Relaxed structures from a DFT study of SiBr4 adsorbed on bare NiAl(110)

They can include metastable forms and reference structures, such as a clean host or a free molecule. Learned potentials proposed many of the starting structures, and made any amorphous part.

A slab (Al32Br4Ni32Si), relaxed in r2SCAN+rVV10 with the first 32 atoms held:
69
Lattice="11.4299 0 0 -5.7149 8.0822 0 0 0 27" pbc="T T F"
Al 1.429 0 5
Al 4.286 0 5
Al 7.144 0 5
Al 10.001 0 5
Ni 0 2.021 5
Ni 2.857 2.021 5
Ni 5.715 2.021 5
Ni 8.572 2.021 5
Al -1.429 4.041 5
Al 1.429 4.041 5
Al 4.286 4.041 5
Al 7.144 4.041 5
Ni -2.857 6.062 5
Ni 0 6.062 5
Ni 2.857 6.062 5
Ni 5.715 6.062 5
Ni 0 0 7.021
Ni 2.857 0 7.021
Ni 5.715 0 7.021
Ni 8.572 0 7.021
Al -1.429 2.021 7.021
Al 1.429 2.021 7.021
Al 4.286 2.021 7.021
Al 7.144 2.021 7.021
Ni -2.857 4.041 7.021
Ni 0 4.041 7.021
Ni 2.857 4.041 7.021
Ni 5.715 4.041 7.021
Al -4.286 6.062 7.021
Al -1.429 6.062 7.021
Al 1.429 6.062 7.021
Al 4.286 6.062 7.021
Al 1.429 0 9.043
Al 4.285 0 9.041
Al 7.144 -0.001 9.042
Al 10.001 0 9.041
Ni 0.001 2.02 9.014
Ni 2.857 2.02 9.015
Ni 5.715 2.019 9.013
Ni 8.573 2.02 9.013
Al -1.428 4.041 9.043
Al 1.429 4.041 9.042
Al 4.285 4.041 9.042
Al 7.144 4.041 9.041
Ni -2.857 6.062 9.012
Ni 0.001 6.062 9.012
Ni 2.856 6.061 9.014
Ni 5.715 6.061 9.015
Ni 2.858 0 10.949
Ni 5.714 0.003 10.945
Ni 8.572 0.002 10.947
Ni 0.002 4.042 10.946
Ni 2.857 4.042 10.949
Ni 5.717 4.043 10.944
Ni 8.569 4.042 10.948
Ni 5.714 8.081 10.948
Al -1.428 2.018 11.137
Al 1.427 2.02 11.145
Al 4.285 2.023 11.14
Al 7.144 2.021 11.141
Al -4.285 6.064 11.14
Al -1.427 6.065 11.136
Al 1.428 6.064 11.144
Al 4.283 6.063 11.139
Br 6.679 1.868 14.714
Br -1.895 4.029 14.734
Br 6.239 5.433 14.831
Si 7.495 3.757 15.495
Br 7.519 3.684 17.686

A slab (Al32Br4Ni32Si), relaxed in r2SCAN+rVV10 with the first 32 atoms held:
69
Lattice="11.4299 0 0 -5.7149 8.0822 0 0 0 27" pbc="T T F"
Al 1.429 0 5
Al 4.286 0 5
Al 7.144 0 5
Al 10.001 0 5
Ni 0 2.021 5
Ni 2.857 2.021 5
Ni 5.715 2.021 5
Ni 8.572 2.021 5
Al -1.429 4.041 5
Al 1.429 4.041 5
Al 4.286 4.041 5
Al 7.144 4.041 5
Ni -2.857 6.062 5
Ni 0 6.062 5
Ni 2.857 6.062 5
Ni 5.715 6.062 5
Ni 0 0 7.021
Ni 2.857 0 7.021
Ni 5.715 0 7.021
Ni 8.572 0 7.021
Al -1.429 2.021 7.021
Al 1.429 2.021 7.021
Al 4.286 2.021 7.021
Al 7.144 2.021 7.021
Ni -2.857 4.041 7.021
Ni 0 4.041 7.021
Ni 2.857 4.041 7.021
Ni 5.715 4.041 7.021
Al -4.286 6.062 7.021
Al -1.429 6.062 7.021
Al 1.429 6.062 7.021
Al 4.286 6.062 7.021
Al 1.429 0 9.043
Al 4.286 0 9.041
Al 7.144 0.001 9.043
Al 10 0.001 9.041
Ni 0.001 2.02 9.013
Ni 2.858 2.02 9.012
Ni 5.715 2.02 9.013
Ni 8.571 2.021 9.015
Al -1.43 4.041 9.042
Al 1.43 4.042 9.041
Al 4.286 4.041 9.044
Al 7.144 4.041 9.042
Ni -2.858 6.062 9.014
Ni 0 6.062 9.014
Ni 2.858 6.063 9.012
Ni 5.716 6.062 9.012
Ni -0.001 0.003 10.946
Ni 2.857 0.001 10.948
Ni 8.573 0 10.949
Ni -2.858 4.042 10.949
Ni 0.003 4.042 10.943
Ni 5.717 4.042 10.946
Ni -0.001 8.081 10.947
Ni 2.854 4.041 10.95
Al -1.431 2.022 11.138
Al 1.43 2.02 11.14
Al 4.288 2.018 11.137
Al 7.142 2.02 11.145
Al -4.287 6.063 11.145
Al -1.432 6.062 11.138
Al 1.429 6.064 11.14
Al 4.288 6.065 11.135
Br 3.683 4.046 14.686
Br 0.704 2.06 14.755
Br 0.483 5.649 14.821
Si 1.645 3.907 15.49
Br 1.705 3.868 17.681

A slab (Al32Br4Ni32Si), relaxed in r2SCAN+rVV10 with the first 32 atoms held:
69
Lattice="11.4299 0 0 -5.7149 8.0822 0 0 0 27" pbc="T T F"
Al 1.429 0 5
Al 4.286 0 5
Al 7.144 0 5
Al 10.001 0 5
Ni 0 2.021 5
Ni 2.857 2.021 5
Ni 5.715 2.021 5
Ni 8.572 2.021 5
Al -1.429 4.041 5
Al 1.429 4.041 5
Al 4.286 4.041 5
Al 7.144 4.041 5
Ni -2.857 6.062 5
Ni 0 6.062 5
Ni 2.857 6.062 5
Ni 5.715 6.062 5
Ni 0 0 7.021
Ni 2.857 0 7.021
Ni 5.715 0 7.021
Ni 8.572 0 7.021
Al -1.429 2.021 7.021
Al 1.429 2.021 7.021
Al 4.286 2.021 7.021
Al 7.144 2.021 7.021
Ni -2.857 4.041 7.021
Ni 0 4.041 7.021
Ni 2.857 4.041 7.021
Ni 5.715 4.041 7.021
Al -4.286 6.062 7.021
Al -1.429 6.062 7.021
Al 1.429 6.062 7.021
Al 4.286 6.062 7.021
Al 7.137 0.001 9.039
Ni 2.861 2.007 9.024
Ni 5.706 2.02 9.009
Al -1.423 4.03 9.019
Al 1.428 4.042 9.012
Al 4.28 4.041 9.017
Al 7.146 4.019 9.015
Ni -2.864 6.055 9.047
Ni -0.003 6.054 8.995
Al -4.275 8.071 9.03
Al -1.432 8.076 9.045
Ni -0.008 1.99 9.057
Ni 8.589 1.995 9.075
Ni 2.855 6.081 9.054
Ni 5.727 6.065 9.066
Al 4.284 8.071 9.062
Ni -2.84 4.019 10.919
Ni 0 4.03 10.926
Ni 2.857 4.045 10.924
Ni 5.696 4.032 10.922
Ni -0.018 8.075 10.943
Ni 0.02 0.019 10.955
Ni 2.889 0.019 10.975
Al 4.298 2.035 11.141
Al 7.116 2.046 11.102
Al 1.447 2.091 11.071
Al 7.156 5.946 11.129
Al -1.401 6.029 11.115
Al 1.398 6.027 11.103
Ni 2.821 8.07 11.053
Al -1.429 2.033 11.228
Al 4.267 6.03 11.15
Br -4.289 7.66 12.994
Si 8.599 0.017 13.221
Br 9.859 1.796 14.057
Br 3.9 6.302 14.219
Br 6.716 0.224 14.447

A slab (Al32Br4Ni32Si), relaxed in rev-vdW-DF2 with the first 32 atoms held:
69
Lattice="11.5225 0 0 -5.7612 8.1476 0 0 0 27.2187" pbc="T T F"
Al 1.441 0 5.04
Al 4.321 0 5.04
Al 7.202 0 5.04
Al 10.082 0 5.04
Ni 0 2.037 5.04
Ni 2.88 2.037 5.04
Ni 5.761 2.037 5.04
Ni 8.641 2.037 5.04
Al -1.441 4.074 5.04
Al 1.441 4.074 5.04
Al 4.321 4.074 5.04
Al 7.202 4.074 5.04
Ni -2.88 6.111 5.04
Ni 0 6.111 5.04
Ni 2.88 6.111 5.04
Ni 5.761 6.111 5.04
Ni 0 0 7.078
Ni 2.88 0 7.078
Ni 5.761 0 7.078
Ni 8.641 0 7.078
Al -1.441 2.037 7.078
Al 1.441 2.037 7.078
Al 4.321 2.037 7.078
Al 7.202 2.037 7.078
Ni -2.88 4.074 7.078
Ni 0 4.074 7.078
Ni 2.88 4.074 7.078
Ni 5.761 4.074 7.078
Al -4.321 6.111 7.078
Al -1.441 6.111 7.078
Al 1.441 6.111 7.078
Al 4.321 6.111 7.078
Al 1.44 0.001 9.119
Al 4.321 0 9.118
Al 7.202 0.001 9.119
Al 10.082 0.001 9.118
Ni 0.001 2.037 9.084
Ni 2.879 2.036 9.082
Ni 5.761 2.037 9.081
Ni 8.642 2.037 9.083
Al -1.438 4.074 9.117
Al 1.439 4.074 9.118
Al 4.319 4.074 9.118
Al 7.201 4.074 9.115
Ni -2.881 6.112 9.083
Ni 0.001 6.112 9.084
Ni 2.88 6.112 9.083
Ni 5.76 6.112 9.081
Ni 0 0 11.042
Ni 5.761 0.001 11.043
Ni 8.642 0.002 11.042
Ni -2.882 4.074 11.033
Ni 0 4.074 11.043
Ni 2.877 4.074 11.039
Ni 5.764 4.074 11.036
Ni -2.88 8.146 11.041
Al -1.438 2.037 11.241
Al 1.441 2.036 11.246
Al 4.32 2.035 11.237
Al 7.201 2.037 11.242
Al -1.438 6.111 11.24
Al 1.442 6.112 11.246
Al 4.319 6.114 11.238
Al 7.2 6.111 11.243
Br 4.705 4.062 14.81
Br -3.741 5.95 14.841
Br 7.867 2.325 14.871
Si 6.776 4.118 15.585
Br 6.758 4.138 17.795

A slab (Al32Br4Ni32Si), relaxed in vdW-DF2 with the first 32 atoms held:
69
Lattice="11.7522 0 0 -5.8761 8.3101 0 0 0 27.7614" pbc="T T F"
Al 1.469 0 5.141
Al 4.407 0 5.141
Al 7.346 0 5.141
Al 10.283 0 5.141
Ni 0 2.078 5.141
Ni 2.938 2.078 5.141
Ni 5.876 2.078 5.141
Ni 8.814 2.078 5.141
Al -1.469 4.155 5.141
Al 1.469 4.155 5.141
Al 4.407 4.155 5.141
Al 7.346 4.155 5.141
Ni -2.938 6.233 5.141
Ni 0 6.233 5.141
Ni 2.938 6.233 5.141
Ni 5.876 6.233 5.141
Ni 0 0 7.219
Ni 2.938 0 7.219
Ni 5.876 0 7.219
Ni 8.814 0 7.219
Al -1.469 2.078 7.219
Al 1.469 2.078 7.219
Al 4.407 2.078 7.219
Al 7.346 2.078 7.219
Ni -2.938 4.155 7.219
Ni 0 4.155 7.219
Ni 2.938 4.155 7.219
Ni 5.876 4.155 7.219
Al -4.407 6.233 7.219
Al -1.469 6.233 7.219
Al 1.469 6.233 7.219
Al 4.407 6.233 7.219
Ni 5.875 2.077 9.25
Al 1.468 0 9.313
Al 4.407 0 9.312
Al 7.345 0 9.313
Al 10.283 0.001 9.312
Ni 0.001 2.077 9.253
Ni 2.937 2.077 9.252
Ni 8.815 2.077 9.252
Al -1.466 4.155 9.311
Al 1.469 4.155 9.313
Al 4.405 4.155 9.312
Al 7.344 4.155 9.308
Ni -2.938 6.233 9.251
Ni 0.002 6.233 9.253
Ni 2.937 6.234 9.253
Ni 5.874 6.233 9.25
Ni 0 0 11.282
Ni 5.876 0 11.282
Ni 8.815 0.001 11.281
Ni 0 4.155 11.282
Ni 2.937 4.155 11.281
Ni 5.878 4.155 11.276
Ni 8.813 4.155 11.272
Ni -2.937 8.309 11.281
Al -1.468 2.079 11.475
Al 1.47 2.077 11.481
Al 4.406 2.076 11.473
Al 7.345 2.077 11.469
Al -4.408 6.234 11.47
Al -1.468 6.232 11.474
Al 1.471 6.233 11.48
Al 4.406 6.235 11.474
Br 5.013 4.158 15.274
Br 8.179 2.301 15.365
Br -3.554 5.983 15.373
Si 7.11 4.146 16.095
Br 7.053 4.142 18.341

A slab (Al32Br4Ni32Si), relaxed in rev-vdW-DF2 with the first 32 atoms held:
69
Lattice="11.5225 0 0 -5.7612 8.1476 0 0 0 27.2187" pbc="T T F"
Al 1.441 0 5.04
Al 4.321 0 5.04
Al 7.202 0 5.04
Al 10.082 0 5.04
Ni 0 2.037 5.04
Ni 2.88 2.037 5.04
Ni 5.761 2.037 5.04
Ni 8.641 2.037 5.04
Al -1.441 4.074 5.04
Al 1.441 4.074 5.04
Al 4.321 4.074 5.04
Al 7.202 4.074 5.04
Ni -2.88 6.111 5.04
Ni 0 6.111 5.04
Ni 2.88 6.111 5.04
Ni 5.761 6.111 5.04
Ni 0 0 7.078
Ni 2.88 0 7.078
Ni 5.761 0 7.078
Ni 8.641 0 7.078
Al -1.441 2.037 7.078
Al 1.441 2.037 7.078
Al 4.321 2.037 7.078
Al 7.202 2.037 7.078
Ni -2.88 4.074 7.078
Ni 0 4.074 7.078
Ni 2.88 4.074 7.078
Ni 5.761 4.074 7.078
Al -4.321 6.111 7.078
Al -1.441 6.111 7.078
Al 1.441 6.111 7.078
Al 4.321 6.111 7.078
Ni 2.888 2.039 9.115
Ni 5.777 2.037 9.072
Ni 8.629 2.028 9.094
Al -1.444 4.063 9.123
Al 1.429 4.052 9.1
Al 4.332 4.072 9.117
Al 7.204 4.083 9.09
Ni -2.865 6.119 9.083
Ni -0.011 6.083 9.098
Ni 2.88 6.09 9.114
Ni 5.755 6.136 9.144
Al -4.319 8.133 9.111
Al -1.421 8.145 9.087
Al 1.423 8.145 9.083
Al 4.319 8.142 9.111
Ni -0.012 2.011 9.189
Ni 8.598 0.003 10.991
Ni 2.896 4.091 11.029
Ni 5.798 4.079 11.023
Ni 8.608 4.067 11.03
Ni -2.812 8.142 11.006
Ni -0.006 8.146 11.033
Ni -0.025 4.085 11.056
Ni 5.745 8.135 11.144
Al 1.47 1.941 11.189
Al 4.371 2.034 11.215
Al -4.284 6.101 11.215
Al 1.418 6.172 11.162
Al 7.181 2.035 11.255
Al 10.019 2.05 11.267
Al -1.454 6.101 11.256
Al 4.315 6.085 11.288
Br 1.498 3.599 13.121
Si 5.524 8.086 13.32
Br 4.284 6.23 14.1
Br 9.988 1.67 14.198
Br -4.226 8.024 14.73

A slab (Al32Br4Ni32Si), relaxed in vdW-DF2 with the first 32 atoms held:
69
Lattice="11.7522 0 0 -5.8761 8.3101 0 0 0 27.7614" pbc="T T F"
Al 1.469 0 5.141
Al 4.407 0 5.141
Al 7.346 0 5.141
Al 10.283 0 5.141
Ni 0 2.078 5.141
Ni 2.938 2.078 5.141
Ni 5.876 2.078 5.141
Ni 8.814 2.078 5.141
Al -1.469 4.155 5.141
Al 1.469 4.155 5.141
Al 4.407 4.155 5.141
Al 7.346 4.155 5.141
Ni -2.938 6.233 5.141
Ni 0 6.233 5.141
Ni 2.938 6.233 5.141
Ni 5.876 6.233 5.141
Ni 0 0 7.219
Ni 2.938 0 7.219
Ni 5.876 0 7.219
Ni 8.814 0 7.219
Al -1.469 2.078 7.219
Al 1.469 2.078 7.219
Al 4.407 2.078 7.219
Al 7.346 2.078 7.219
Ni -2.938 4.155 7.219
Ni 0 4.155 7.219
Ni 2.938 4.155 7.219
Ni 5.876 4.155 7.219
Al -4.407 6.233 7.219
Al -1.469 6.233 7.219
Al 1.469 6.233 7.219
Al 4.407 6.233 7.219
Ni 5.91 2.079 9.228
Ni 8.805 2.059 9.246
Ni -2.923 6.246 9.25
Ni -0.016 6.213 9.239
Al 4.435 -0.001 9.271
Ni 2.929 2.069 9.322
Al -1.496 4.146 9.267
Al 1.462 4.136 9.308
Al 4.413 4.145 9.306
Al 7.357 4.161 9.276
Ni 2.94 6.213 9.292
Ni 5.87 6.254 9.316
Al -4.425 8.296 9.33
Al 1.456 8.297 9.274
Al 4.417 8.3 9.333
Ni -0.009 2.047 9.358
Ni -0.109 4.155 11.21
Ni 5.931 4.154 11.24
Ni -2.856 8.307 11.218
Ni 2.875 8.297 11.232
Ni 8.8 4.149 11.262
Ni 2.963 4.171 11.272
Ni 0.01 8.301 11.265
Al 4.494 2.062 11.412
Al -4.354 6.217 11.426
Al 1.418 6.245 11.405
Al 1.469 2.011 11.484
Al 7.343 2.074 11.511
Al 10.213 2.079 11.463
Al -1.469 6.228 11.514
Al 4.39 6.194 11.518
Ni 5.859 8.286 11.489
Br 2.083 3.225 13.618
Si 5.717 8.16 13.767
Br 4.368 6.258 14.418
Br 10.462 1.561 14.886
Br -4.143 7.786 15.049
